Relaxed structures: amorphous SiO2/HfO2 with an oxide layer of 75% Ti and 25% Ba

Each slab has the added oxide between SiO2 below and HfO2 above. Learned potentials melted, quenched and relaxed it. DFT then relaxed only its middle, for up to 12 steps.

A slab (Ba2Hf24O110Si24Ti6), relaxed in r2SCAN:
166
Lattice="10.5 0 0 0 10.5 0 0 0 29" pbc="T T F"
O 1.498 8.148 5.136
O 9.318 9.075 5.238
O 4.139 8.991 5.265
O 6.758 9.815 5.505
O 3.448 6.298 5.556
Si 2.994 7.885 5.739
Si 0.307 8.926 5.927
O 0.81 10.486 6.03
Si 5.265 9.789 6.191
Si 8.231 9.89 6.164
O 5.073 0.924 6.366
O 8.931 0.849 6.555
O 4.364 3.748 6.596
O 0.397 2.699 6.808
Si 3.603 5.219 6.816
Si 0.012 1.104 6.918
Si 4.455 2.186 7.203
O 2.082 4.79 7.247
O 2.825 8.132 7.346
O 10.45 8.149 7.345
O 2.952 1.601 7.401
O 5.263 8.869 7.569
O 8.076 9.159 7.597
Si 1.056 3.74 7.917
O 4.382 6.175 7.924
O 8.307 6.559 8.016
Si 4.171 7.804 8.205
Si 9.045 8.014 8.175
O 0.596 0.721 8.416
O 5.297 2.321 8.602
Si 2.056 1.378 8.735
O 6.665 4.502 8.717
O 10.365 4.466 8.723
O 1.801 2.926 9.138
Si 7.562 5.762 9.237
Si 6.549 3.064 9.415
O 8.182 2.674 9.458
O 9.256 8.43 9.693
O 2.812 0.493 9.806
O 3.992 7.927 9.786
Si 9.394 3.738 9.935
O 6.771 6.806 10.189
O 8.638 5.129 10.302
O 6.037 3.229 10.942
Si 8.763 9.129 11.076
O 10.184 3.178 11.245
Si 3.446 8.344 11.225
O 1.832 8.582 11.154
O 7.374 9.918 11.251
Si 3.19 0.639 11.361
O 10.055 10.023 11.461
O 3.807 2.074 11.607
O 4.197 9.835 11.55
Si 7.158 6.992 11.779
O 8.626 7.727 11.969
Si 0.936 9.579 12.142
Si 5.152 2.753 12.197
O 1.927 0.356 12.3
O 3.663 7.286 12.417
O 6.092 8.007 12.395
O 7.131 5.622 12.573
Ti 6.074 9.818 12.72
Ba 0.346 6.117 12.767
O 5.913 1.498 12.923
O 8.636 1.766 12.864
Si 9.904 2.783 12.89
O 4.702 3.979 13.194
O 0.589 8.78 13.465
O 0.547 1.94 13.705
O 9.762 4.149 13.683
Si 7.369 1.699 13.883
O 7.103 3.358 14.017
Si 4.233 7.636 13.953
O 7.199 10.388 13.993
O 4.77 9.178 14.06
Ti 6.52 5.026 14.19
O 3.344 2.224 14.49
O 5.276 6.553 14.585
Si 3.87 3.738 14.667
O 2.703 4.829 14.827
O 2.922 7.653 14.897
Ti 1.74 1.554 15.054
O 0.494 6.694 15.232
O 7.555 5.762 15.437
Ti 0.802 8.56 15.351
O 2.025 10.226 15.436
O 7.607 1.595 15.526
O 5.017 3.923 15.798
Ti 6.734 0.025 16.083
O 7.383 8.793 16.132
O 4.954 0.185 16.257
Hf 2.073 6.092 16.306
O 9.939 9.071 16.277
O 1.431 2.599 16.435
Ba 9.073 3.751 16.375
Ti 3.639 9.388 16.383
Hf 6.407 7.091 16.557
O 4.645 7.96 16.88
O 1.905 8.034 16.969
O 0.668 5.311 17.677
O 7.412 0.222 17.795
O 6.289 5.436 17.787
Hf 5.065 3.786 17.929
O 3.276 5.185 17.869
Hf 8.706 9.143 17.998
O 3.016 10.064 18.027
O 10.393 10.447 18.327
O 3.572 2.481 18.396
Hf 1.673 3.444 18.414
O 7.407 7.593 18.354
O 6.383 2.539 18.463
O 10.274 2.923 18.479
Hf 1.267 8.974 18.658
O 10.036 7.811 18.829
Hf 3.318 0.827 19.622
Hf 0.035 6.023 19.564
Hf 7.005 1.042 19.676
Hf 3.5 6.198 19.731
Hf 6.723 6.183 19.651
O 1.837 7.31 19.695
Hf 10.189 1.361 19.766
O 5.063 7.323 19.819
O 1.642 2.056 19.909
O 5.093 4.71 19.997
O 8.655 5.383 19.962
O 8.505 10.037 20.02
O 5.152 0.149 20.077
O 1.669 4.768 20.103
O 8.488 2.197 20.235
O 1.776 10.043 20.231
O 3.376 0.752 21.777
O 6.896 0.754 21.782
O 10.391 0.76 21.783
O 3.392 6.005 21.781
O 6.874 6.008 21.783
O 10.392 6.009 21.778
O 3.385 3.476 21.964
O 6.88 3.482 21.97
O 10.386 3.486 21.98
O 3.389 8.728 21.972
O 6.892 8.732 21.98
O 10.391 8.732 21.97
Hf 1.639 4.599 22.261
Hf 5.131 4.601 22.265
Hf 8.633 4.597 22.263
Hf 1.639 9.85 22.263
Hf 5.139 9.843 22.262
Hf 8.642 9.851 22.269
Hf 3.383 2.012 23.359
Hf 6.883 2.015 23.361
Hf 10.387 2.013 23.366
Hf 3.388 7.262 23.365
Hf 6.887 7.261 23.367
Hf 10.391 7.265 23.361
O 1.635 0.721 23.738
O 5.133 0.721 23.725
O 8.641 0.723 23.74
O 1.64 5.972 23.733
O 5.133 5.97 23.743
O 8.636 5.972 23.729
O 1.64 3.164 23.789
O 5.13 3.162 23.789
O 8.629 3.162 23.788
O 1.638 8.414 23.791
O 5.137 8.412 23.792
O 8.643 8.412 23.792

A slab (Ba2Hf24O110Si24Ti6), relaxed in r2SCAN:
166
Lattice="10.5 0 0 0 10.5 0 0 0 29" pbc="T T F"
O 9.98 6.447 5.141
O 8.835 9.25 5.162
O 1.002 4.284 5.487
O 8.344 1.584 5.569
Si 9.176 7.733 5.78
O 4.013 0.08 5.943
O 3.7 4.014 5.905
O 8.813 4.104 5.883
O 5.351 8.254 5.936
O 2.123 1.965 6.008
Si 10.143 5.045 5.982
O 7.734 7.048 5.972
Si 8.335 0.041 6.091
O 6.27 3.27 6.153
Si 2.203 3.553 6.313
Si 7.845 2.907 6.404
O 1.362 9.98 6.367
O 6.756 10.362 6.43
O 5.545 5.747 6.523
Si 2.582 0.539 6.595
Si 5.262 9.753 6.559
Si 5.084 4.227 6.721
Si 6.294 7.138 6.653
O 10.095 8.07 7.076
O 9.394 0.018 7.346
Si 0.196 9.522 7.432
O 10.331 5.324 7.584
O 1.98 3.914 7.901
O 7.871 2.614 8.019
O 4.989 9.603 8.146
O 2.798 0.661 8.195
O 6.611 7.559 8.2
O 4.756 4.007 8.291
Si 0.583 4.335 8.631
O 10.26 2.956 8.803
O 0.914 9.46 8.881
Si 4.084 0.128 9.087
O 4.931 1.501 9.442
Si 8.747 2.937 9.365
Si 4.531 3.066 9.623
Si 6.732 7.606 9.786
O 8.551 4.388 10.133
O 0.997 4.873 10.076
O 2.997 3.062 10.206
O 5.716 6.441 10.258
O 8.203 6.997 10.3
O 3.311 9.95 10.36
O 8.658 1.779 10.494
O 6.524 8.983 10.503
Ti 1.464 9.791 10.537
O 3.362 5.567 10.74
O 5.365 3.867 10.803
O 0.645 0.839 10.923
Si 2.305 4.369 10.873
Si 4.92 5.416 11.127
Si 8.643 5.676 11.141
Si 9.783 1.421 11.628
O 0.632 8.575 11.682
O 10.086 6.098 11.789
O 10.215 2.823 12.382
O 2.001 4.068 12.447
O 7.635 5.494 12.428
Ba 7.891 8.885 12.459
Si 0.549 7.185 12.555
O 9.275 0.42 12.739
O 4.963 5.804 12.724
O 2.102 6.795 12.809
Si 1.015 3.103 13.282
O 1.808 1.674 13.568
Ti 6.536 5.616 13.921
Ti 3.419 6.415 14.04
O 10.29 7.381 13.984
O 4.307 0.924 14.05
O 6.819 7.265 14.535
O 6.872 10.371 14.508
Si 2.942 1.511 14.726
O 0.632 3.57 14.792
O 3.74 8 14.882
Si 5.552 0.58 15.042
O 7.066 4.086 14.981
O 4.892 5.371 15.045
Ba 10.18 0.279 15.081
O 2.322 5.559 15.122
O 3.228 2.963 15.426
O 2.344 0.501 15.857
O 1.294 8.558 15.904
Hf 10.153 7.109 15.965
O 8.893 8.64 15.994
Hf 6.927 8.699 16.03
O 5.626 1.884 16.063
O 8.864 5.545 16.14
O 5.024 9.922 16.129
Ti 1.713 4.174 16.211
Ti 2.951 8.964 16.233
Hf 4.977 3.91 16.292
Si 7.993 4.207 16.352
O 8.671 2.808 16.887
O 0.815 5.601 17.066
O 7.2 10.445 17.341
O 6.704 4.403 17.429
O 3.461 4.571 17.461
O 1.046 2.992 17.661
O 6.655 7.794 17.7
O 3.088 7.652 17.773
O 10.424 0.374 17.948
Hf 5.272 0.696 17.927
O 3.373 10.127 17.934
O 0.162 7.761 18.067
Hf 8.513 1.166 18.247
Hf 1.86 1.043 18.346
O 3.817 2.089 18.401
Ti 1.637 6.654 18.409
O 6.625 2.002 18.851
O 8.909 4.838 19.267
Hf 0.035 3.784 19.436
Hf 3.373 3.808 19.391
Hf 7.138 3.858 19.45
O 1.682 5.043 19.53
Hf 6.997 8.587 19.482
Hf 3.589 8.79 19.525
Hf 10.307 9.108 19.541
O 5.378 10.018 19.521
O 8.536 10.104 19.578
O 5.226 4.298 19.748
O 1.673 10.09 19.733
O 8.965 2.365 19.876
O 1.743 2.351 19.977
O 1.859 7.575 20.025
O 5.202 7.568 20.023
O 8.758 7.668 20.024
O 0.015 3.488 21.608
O 3.514 3.487 21.612
O 7.018 3.491 21.614
O 0.02 8.737 21.621
O 3.529 8.74 21.619
O 7.024 8.742 21.624
O 0.02 0.963 21.803
O 3.52 0.964 21.809
O 7.02 0.968 21.816
O 0.02 6.216 21.807
O 3.52 6.217 21.807
O 7.02 6.218 21.814
Hf 1.769 2.082 22.093
Hf 5.269 2.083 22.1
Hf 8.771 2.083 22.097
Hf 1.771 7.333 22.102
Hf 5.272 7.334 22.106
Hf 8.772 7.336 22.107
Hf 0.018 4.746 23.192
Hf 3.516 4.747 23.193
Hf 7.019 4.748 23.198
Hf 0.022 10.001 23.199
Hf 3.521 9.999 23.201
Hf 7.022 10 23.205
O 5.268 0.65 23.629
O 1.768 0.65 23.625
O 8.775 0.651 23.626
O 1.767 3.457 23.562
O 5.267 3.457 23.567
O 8.769 3.458 23.566
O 1.769 5.897 23.622
O 5.266 5.896 23.629
O 8.771 5.898 23.627
O 1.774 8.708 23.571
O 5.272 8.71 23.576
O 8.772 8.709 23.579

A slab (Ba2Hf24O110Si24Ti6), relaxed in r2SCAN:
166
Lattice="10.5 0 0 0 10.5 0 0 0 29" pbc="T T F"
O 6.786 10.088 5.148
O 4.285 0.281 5.341
O 1.712 0.873 5.276
O 9.535 0.22 5.353
O 4.627 8.132 5.407
O 7.779 2.079 5.707
O 3.583 2.873 5.7
O 4.343 5.45 5.655
O 2.183 6.984 5.723
Si 5.308 9.598 5.759
Si 8.001 0.454 5.886
Si 3.167 1.306 5.909
O 9.868 6.897 6.032
Si 0.483 0.132 6.088
Si 3.774 6.914 6.119
O 8.024 4.979 6.299
O 0.832 9.074 6.361
Si 4.42 4.039 6.483
Si 0.841 7.464 6.511
Si 7.532 3.424 6.631
O 5.934 3.531 6.689
Si 8.569 6.41 6.922
O 7.524 7.674 7.163
O 5.565 9.463 7.356
O 7.997 10.326 7.415
O 0.487 0.898 7.535
O 3.092 1.121 7.514
O 3.866 6.94 7.763
Si 7.041 9.083 7.917
O 8.294 2.97 7.983
O 3.903 4.361 7.997
O 1.005 6.893 8.034
O 9.058 6.115 8.432
Si 1.804 0.98 8.479
Si 3.947 5.738 8.87
Si 10.322 6.821 9.162
O 1.803 10.025 9.177
O 5.462 6.023 9.408
Si 8.463 2.476 9.55
O 6.821 8.992 9.506
O 10.151 8.386 9.587
O 2.066 2.063 9.68
O 9.665 1.395 9.824
O 2.998 5.581 10.137
Si 0.921 9.195 10.22
O 7.207 1.833 10.422
O 8.988 3.738 10.386
O 10.379 5.933 10.517
O 7.634 5.884 10.764
O 1.995 8.098 10.753
Si 6.079 6.151 10.89
Si 6.237 9.129 11.019
Si 9.029 5.161 11.085
Si 2.264 2.227 11.304
Si 10.17 1.154 11.37
O 4.885 9.956 11.373
O 0.342 10.172 11.381
O 5.938 7.63 11.546
Si 3.529 5.091 11.607
O 2.996 3.591 11.77
O 5.153 5.125 11.764
O 7.354 9.977 11.815
Si 7.381 1.122 11.93
O 0.754 2.236 11.878
O 3.015 0.991 12.006
Si 2.232 7.715 12.304
O 8.935 1.313 12.384
O 3.002 6.286 12.582
Si 3.889 10.286 12.631
O 9.147 5.181 12.672
O 0.786 7.544 12.936
O 3.074 8.913 12.97
O 6.399 1.641 13.076
Ti 0.03 5.986 13.554
O 1.027 4.518 13.884
O 4.413 0.142 14.143
Ti 5.618 1.604 14.835
O 4.668 3.094 14.933
O 9.879 6.827 14.94
O 9.726 2.288 15.039
Ti 0.803 3.307 15.247
O 1.981 1.886 15.582
Ba 9.164 9.86 15.57
Ba 3.851 6.432 15.782
O 7.181 1.5 15.915
O 7.747 4.467 15.991
O 2.264 8.64 16.088
Ti 3.618 9.839 16.134
O 2.336 4.343 16.162
O 7.748 7.781 16.267
O 4.984 8.784 16.342
Ti 3.444 2.86 16.392
Ti 8.593 2.884 16.359
O 4.666 1.085 16.546
O 10.282 4.309 16.511
Hf 8.855 6.08 16.469
O 4.578 3.64 17.691
O 9.734 2.156 17.755
O 5.374 6.461 17.832
O 10.343 6.605 17.828
O 2.336 6.472 17.875
Hf 6.574 8.046 17.915
O 0.034 9.876 17.878
O 7.798 9.992 17.864
O 2.673 10.262 17.899
O 2.155 2.771 18.063
O 7.302 2.908 18.137
Hf 1.284 4.826 18.128
Hf 6.362 0.958 18.174
O 7.788 6.17 18.23
Hf 1.37 8.197 18.219
Hf 1 1.109 18.457
Hf 6.157 4.735 18.578
O 5.437 9.563 18.777
O 10.082 4.516 19.339
O 4.826 1.416 19.405
Hf 8.841 2.83 19.596
Hf 3.641 3.125 19.641
Hf 9.034 9.821 19.558
Hf 9.158 6.386 19.68
Hf 3.733 10.105 19.663
O 10.255 8.149 19.758
O 7.567 1.058 19.945
O 10.156 1.084 19.938
O 7.655 8.132 19.861
O 2.435 8.501 19.863
O 2.169 4.508 19.95
O 2.326 1.146 20.07
O 5.031 4.447 20.076
O 7.675 4.576 20.1
O 3.504 2.886 21.704
O 8.755 2.882 21.701
O 3.504 6.385 21.703
O 8.753 6.381 21.701
O 3.504 9.883 21.703
O 8.753 9.88 21.701
O 0.976 2.882 21.9
O 6.226 2.881 21.898
O 0.976 6.384 21.898
O 6.225 6.381 21.896
O 0.976 9.884 21.899
O 6.225 9.882 21.897
Hf 2.088 1.133 22.187
Hf 7.338 1.132 22.183
Hf 2.089 4.635 22.187
Hf 7.339 4.632 22.183
Hf 2.09 8.134 22.186
Hf 7.338 8.132 22.184
Hf 4.753 2.882 23.288
Hf 10.001 2.881 23.287
Hf 4.752 6.381 23.287
Hf 10.001 6.381 23.287
Hf 4.752 9.881 23.288
Hf 10.002 9.881 23.288
O 0.647 1.131 23.711
O 3.455 1.135 23.661
O 5.897 1.131 23.71
O 8.704 1.134 23.659
O 0.645 4.632 23.709
O 3.455 4.638 23.663
O 5.897 4.631 23.709
O 8.705 4.633 23.66
O 0.647 8.132 23.711
O 3.455 8.134 23.662
O 5.898 8.131 23.707
O 8.704 8.132 23.659

A slab (Ba2Hf24O110Si24Ti6), relaxed in r2SCAN:
166
Lattice="10.5 0 0 0 10.5 0 0 0 29" pbc="T T F"
O 10.209 9.089 5.278
O 5.078 9.391 5.343
O 7.659 10.104 5.268
O 9.969 1.146 5.365
O 5.818 1.536 5.383
O 4.571 6.675 5.459
O 2.568 8.235 5.478
O 1.618 2.688 5.628
Si 6.171 0 5.844
O 4.926 4.071 5.83
Si 9.177 10.267 5.798
O 2.42 5.132 5.87
Si 4.148 8.184 5.932
O 7.561 3.459 6.018
Si 1.2 8.951 5.992
O 1.77 10.483 6.004
Si 0.911 1.338 6.134
Si 6.017 2.934 6.222
Si 4.015 5.354 6.247
Si 1.333 4.062 6.463
O 10.188 4.301 6.47
Si 8.727 3.839 7.107
O 0.701 8.116 7.296
O 9.097 10.41 7.438
O 6.209 0.022 7.474
O 4.386 8.223 7.555
O 0.667 1.459 7.734
O 5.759 2.565 7.793
O 4.184 5.686 7.856
O 1.819 3.884 7.984
O 8.077 5.046 7.968
O 8.884 2.545 8.08
Si 9.695 1.157 8.324
Si 5.887 1.155 8.584
Si 4.749 7.035 8.615
O 6.361 6.863 8.825
Si 0.97 7.788 8.831
O 1.26 6.212 9.071
O 2.23 8.739 9.209
O 4.508 0.758 9.349
Si 7.385 5.682 9.263
Si 1.543 4.633 9.396
O 9.775 0.677 9.842
O 6.979 1.284 9.774
O 6.593 4.46 9.925
O 10.331 8.274 9.885
O 0.218 3.975 10.116
O 4.128 7.314 10.098
O 8.452 6.237 10.356
O 2.718 4.416 10.46
Si 3.033 8.416 10.575
Si 4.077 0.73 10.919
O 4.605 3.044 10.874
Si 5.87 3.926 11.236
O 2.759 1.62 11.306
O 3.641 9.704 11.253
Si 9.634 0.671 11.437
Si 6.859 1.332 11.396
Si 0.285 8.387 11.439
Si 3.061 3.243 11.63
O 1.851 7.956 11.629
Si 0.042 3.634 11.7
O 8.102 0.457 11.937
O 5.43 0.757 11.892
Si 8.873 6.172 11.919
O 10.068 2.116 11.968
O 6.92 2.876 11.97
O 0.017 9.905 12.021
O 5.365 5.206 12.086
O 9.484 4.715 12.3
O 9.964 7.312 12.296
O 1.488 3.689 12.438
O 7.627 6.576 12.851
O 3.658 3.284 13.202
Ti 5.931 6.3 13.375
O 5.108 7.901 13.542
Ti 2.253 3.5 14.462
O 8.768 2.16 14.7
O 6.336 5.125 14.769
O 6.813 9.732 14.816
O 1.241 2.039 14.892
Ba 6.002 2.059 14.978
O 0.726 4.556 14.959
Ba 1.271 9.84 14.981
Ti 5.107 8.718 15.218
Ti 10.055 2.87 15.483
O 8.908 7.138 15.623
O 3.401 3.857 15.811
O 3.833 7.568 15.767
Ti 7.951 8.936 15.904
O 4.218 10.3 15.871
Ti 7.427 5.924 15.965
O 6.458 7.521 16.047
O 8.919 4.473 16.097
O 9.303 10.161 16.102
Hf 0.092 6.022 16.215
O 1.251 7.542 16.156
O 10.06 2.334 17.378
O 4.83 2.159 17.478
O 1.807 5.406 17.525
Hf 2.935 7.425 17.471
O 7.166 9.617 17.509
O 7.023 5.211 17.61
O 2.02 9.498 17.588
Hf 3.614 0.36 17.841
O 2.325 2.076 17.758
O 7.558 2.155 17.784
Hf 3.475 3.835 17.833
Hf 8.81 0.352 18.003
Hf 8.688 3.892 18.12
O 9.775 5.835 18.104
O 4.249 5.919 18.196
O 4.402 8.751 18.285
O 9.641 8.966 18.445
Hf 6.066 2.134 19.178
Hf 0.933 2.172 19.206
Hf 6.124 9.217 19.214
Hf 0.833 9.331 19.25
Hf 0.826 5.492 19.302
Hf 5.925 5.568 19.264
O 4.937 0.455 19.372
O 10.199 0.641 19.426
O 4.874 3.787 19.388
O 10.145 3.78 19.53
O 1.771 7.403 19.522
O 2.206 0.448 19.738
O 7.446 0.374 19.718
O 2.191 3.931 19.665
O 7.379 3.954 19.741
O 6.858 7.373 19.669
O 0.931 2.162 21.372
O 6.181 2.164 21.376
O 0.936 5.665 21.374
O 6.184 5.663 21.375
O 0.934 9.167 21.375
O 6.184 9.166 21.376
O 3.459 2.164 21.574
O 8.71 2.163 21.571
O 3.463 5.662 21.573
O 8.712 5.663 21.569
O 3.462 9.164 21.572
O 8.711 9.164 21.579
Hf 2.348 0.413 21.857
Hf 7.599 0.413 21.861
Hf 2.349 3.913 21.859
Hf 7.598 3.913 21.858
Hf 2.351 7.413 21.858
Hf 7.6 7.413 21.86
Hf 4.934 2.163 22.963
Hf 10.185 2.162 22.959
Hf 4.936 5.662 22.962
Hf 10.185 5.662 22.96
Hf 4.936 9.164 22.961
Hf 10.188 9.162 22.963
O 0.984 0.414 23.332
O 6.232 0.415 23.334
O 0.981 3.913 23.329
O 6.231 3.912 23.332
O 0.983 7.415 23.331
O 6.233 7.412 23.332
O 3.791 0.414 23.385
O 9.042 0.415 23.387
O 3.789 3.914 23.387
O 9.04 3.913 23.382
O 3.792 7.414 23.384
O 9.042 7.411 23.386

A slab (Ba2Hf24O110Si24Ti6), relaxed in r2SCAN:
166
Lattice="10.5 0 0 0 10.5 0 0 0 30" pbc="T T F"
O 7.376 3.233 5.405
O 6.539 0.26 5.813
Si 7.037 1.801 6.19
O 9.09 5.178 6.305
Si 7.638 4.477 6.446
O 6.461 5.6 6.359
O 8.537 1.467 6.718
O 4.227 7.091 6.819
O 10.352 9.984 6.774
O 5.668 2.308 6.93
O 6.605 8.215 6.877
O 0.634 2.072 6.998
O 10.481 7.232 7.033
Si 6.073 9.755 7.029
Si 5.798 6.813 7.188
O 4.453 9.65 7.166
Si 9.944 0.983 7.304
O 2.06 8.692 7.3
O 3.15 3.108 7.395
O 0.946 4.693 7.407
Si 10.15 5.696 7.43
Si 3.575 8.362 7.636
Si 0.469 8.68 7.55
Si 1.544 3.213 7.736
O 7.687 3.846 7.944
Si 4.573 2.698 8.056
O 6.627 10.364 8.445
O 5.784 6.479 8.795
O 9.738 0.863 8.905
O 9.519 5.755 8.923
O 4.537 1.378 9.011
O 5.279 3.87 8.97
O 0.088 8.867 9.132
O 3.736 7.984 9.225
O 1.504 2.949 9.323
Si 6.876 3.673 9.328
Si 5.978 0.838 9.577
O 7.043 2.093 9.714
Si 10.273 10.267 9.929
Si 4.825 6.983 10.05
O 7.605 4.651 10.412
Si 8.819 5.817 10.394
O 1.082 0.465 10.549
Si 1.495 2.05 10.72
O 8.125 7.251 10.734
O 5.745 0.288 11.045
O 9.088 10.145 10.995
O 4.289 5.788 11.052
O 5.682 7.939 11.057
O 3.013 1.867 11.284
O 9.835 5.484 11.563
O 5.591 2.99 11.742
O 0.653 2.891 11.784
Si 7.079 7.804 11.851
Ba 1.762 5.327 12.069
Si 5.869 1.452 12.189
Si 8.423 10.457 12.427
O 7.437 1.27 12.634
O 7.468 9.187 12.6
Ti 4.912 4.495 12.744
Si 3.295 1.831 12.884
Ba 8.943 3.479 12.911
O 7.013 6.814 13.143
O 4.711 1.097 13.252
O 3.42 3.415 13.258
O 9.625 0.373 13.406
O 2.162 0.977 13.643
O 6.253 4.188 13.84
O 4.04 5.653 14.043
Ti 0.649 0.409 14.43
Si 7.609 6.894 14.685
O 8.682 8.119 14.851
O 0.66 9.145 14.917
O 8.22 5.42 14.954
O 1.746 5.619 15.285
Si 3.397 5.662 15.516
O 0.28 1.658 15.63
Ti 7.014 3.98 15.559
O 8.323 2.755 15.65
O 6.407 7.193 15.755
Si 9.941 8.521 15.814
O 5.609 2.526 15.856
O 3.746 7.079 16.244
O 10.344 7.075 16.417
Si 0.781 5.809 16.572
O 3.598 4.454 16.663
O 3.169 1.217 16.941
O 10.416 4.457 16.943
Ti 4.402 2.575 17.034
O 9.714 9.582 16.993
Hf 9.673 2.448 17.06
O 6.66 4.726 17.102
Ti 5.268 7.722 17.065
O 6.353 9.294 17.509
O 1.52 6.087 18.029
O 8.401 1.088 18.421
O 0.568 1.534 18.384
O 4.167 8.735 18.416
Hf 3.227 0.005 18.507
O 5.223 6.431 18.5
O 5.116 1.022 18.582
O 4.86 3.624 18.689
O 8.689 3.619 18.705
O 8.57 6.162 18.795
O 1.472 9.379 18.756
Hf 3.224 4.971 18.919
Hf 10.077 10.235 18.883
Ti 6.814 10.315 18.895
O 1.561 3.835 18.993
Hf 6.846 5.129 19.013
Hf 10.281 4.992 19.08
O 8.351 9.144 19.213
O 3.043 1.31 20.085
O 3.128 6.557 20.146
Hf 4.904 7.803 20.196
Hf 1.585 7.952 20.236
Hf 1.267 2.308 20.259
Hf 4.955 2.336 20.268
Hf 8.421 2.319 20.275
O 0.007 6.56 20.323
Hf 8.619 7.551 20.302
O 6.739 1.292 20.451
O 6.734 6.685 20.468
O 6.22 9.307 20.46
O 10.077 1.162 20.602
O 6.714 3.833 20.621
O 10.182 3.795 20.735
O 3.396 3.869 20.714
O 10.302 9.024 20.696
O 3.231 9.087 20.767
O 1.458 2.697 22.359
O 4.952 2.698 22.358
O 8.455 2.702 22.353
O 1.453 7.948 22.355
O 4.961 7.949 22.354
O 8.451 7.95 22.356
O 4.955 5.225 22.547
O 8.455 5.226 22.548
O 4.958 10.473 22.549
O 8.456 10.478 22.54
O 1.458 5.223 22.551
O 1.454 10.473 22.555
Hf 3.206 4.108 22.843
Hf 6.704 4.11 22.838
Hf 10.205 4.111 22.838
Hf 3.205 9.361 22.838
Hf 6.707 9.358 22.838
Hf 10.203 9.36 22.839
Hf 1.455 1.446 23.943
Hf 4.957 1.443 23.94
Hf 8.455 1.444 23.935
Hf 1.455 6.694 23.939
Hf 4.957 6.694 23.938
Hf 8.454 6.695 23.94
O 3.205 2.736 24.317
O 6.704 2.735 24.309
O 10.204 2.738 24.31
O 3.205 7.987 24.307
O 6.704 7.987 24.314
O 10.2 7.987 24.311
O 3.207 0.295 24.366
O 6.71 0.293 24.363
O 10.2 0.296 24.366
O 3.207 5.546 24.366
O 6.704 5.544 24.365
O 10.205 5.546 24.364
